Relaxed structures: Fm-3m CaF2(111) on R-3m KLaO2(0001)

2 cells of CaF2(111) on 2 of KLaO2(0001), with [10-1] along [11-20]; the film is strained by −3.5% and −3.5% in the plane and +3.8% along its normal. The learned potential PET-MAD placed the film on the substrate, for up to three pairs of terminations. DFT then relaxed up to 6 Å on each side of the interface, with the rest of the substrate held and the rest of the film rigid, and the same atoms of each slab alone.

The interface (12 Ca, 24 F, 6 K, 6 La and 12 O atoms), relaxed in r2SCAN+rVV10:
60
Lattice="-1.8516 3.2071 0 -5.5549 -3.2071 0 0 0 51.84" pbc="T T F"
K -3.869 -0.097 6.805
O -1.964 -1.133 8.368
O -5.497 -1.035 8.563
La -1.847 1.075 9.507
La -3.72 -2.144 9.747
O -1.913 3.171 10.803
O -3.661 0.026 10.882
K -5.555 -1.069 12.709
K -1.852 -1.069 12.709
O -3.703 -2.138 14.593
O -1.852 1.069 14.593
La -3.703 0 15.791
La 0 0 15.791
O -5.555 -1.069 16.99
O -1.852 -1.069 16.99
K -3.703 -2.138 18.874
K -1.852 1.069 18.874
O -3.751 -0.027 20.722
O -5.485 -3.167 20.81
La -1.836 -1.06 21.834
La -5.565 -1.075 22.094
O -1.914 1.033 23.045
O -3.576 -2.065 23.252
K -3.546 0.091 24.734
F -3.468 2.268 26.861
F -5.206 -0.874 26.966
Ca -1.542 1.241 27.695
Ca -5.267 1.229 27.841
F -7.146 0.144 28.591
F -3.368 0.187 28.635
F -5.266 1.229 30.171
F -1.539 1.243 30.166
Ca -7.114 0.162 31.008
Ca -3.395 0.172 31.011
F -5.25 -0.9 31.85
F -3.407 2.303 31.85
F -7.105 0.167 33.409
F -3.402 0.168 33.409
Ca -5.253 -0.902 34.25
Ca -3.401 2.305 34.25
F -5.252 1.236 35.091
F -1.549 1.236 35.091
F -5.254 -0.902 36.661
F -3.402 2.306 36.661
Ca -5.253 1.236 37.503
Ca -1.55 1.236 37.503
F -7.104 0.166 38.344
F -3.4 0.166 38.344
F -5.254 1.235 39.913
F -1.551 1.235 39.913
Ca -7.104 0.167 40.762
Ca -3.401 0.167 40.762
F -5.254 -0.905 41.6
F -3.403 2.303 41.6
F -7.105 0.163 43.148
F -3.401 0.163 43.148
Ca -5.252 -0.907 43.998
Ca -3.4 2.301 43.998
F -5.254 1.232 44.874
F -1.551 1.232 44.874

The strained slab of Fm-3m CaF2(111) alone (12 Ca and 24 F atoms), relaxed in r2SCAN+rVV10:
36
Lattice="-1.8516 3.2071 0 -5.5549 -3.2071 0 0 0 32" pbc="T T F"
F -5.247 -0.9 7.024
F -3.395 2.307 7.024
Ca -5.247 1.238 7.89
Ca -1.543 1.238 7.891
F -7.098 0.169 8.736
F -3.395 0.169 8.736
F -5.248 1.237 10.283
F -1.545 1.237 10.283
Ca -7.1 0.168 11.127
Ca -3.397 0.168 11.126
F -5.249 -0.901 11.968
F -3.397 2.306 11.968
F -7.103 0.168 13.53
F -3.399 0.168 13.53
Ca -5.25 -0.902 14.372
Ca -3.398 2.305 14.372
F -5.249 1.236 15.213
F -1.546 1.236 15.213
F -5.251 -0.901 16.783
F -3.399 2.306 16.783
Ca -5.25 1.236 17.625
Ca -1.547 1.236 17.625
F -7.101 0.167 18.466
F -3.397 0.167 18.466
F -5.251 1.235 20.035
F -1.548 1.235 20.035
Ca -7.102 0.167 20.884
Ca -3.398 0.167 20.884
F -5.251 -0.905 21.722
F -3.4 2.303 21.722
F -7.102 0.163 23.27
F -3.398 0.163 23.27
Ca -5.249 -0.906 24.12
Ca -3.397 2.301 24.12
F -5.251 1.232 24.996
F -1.548 1.232 24.996
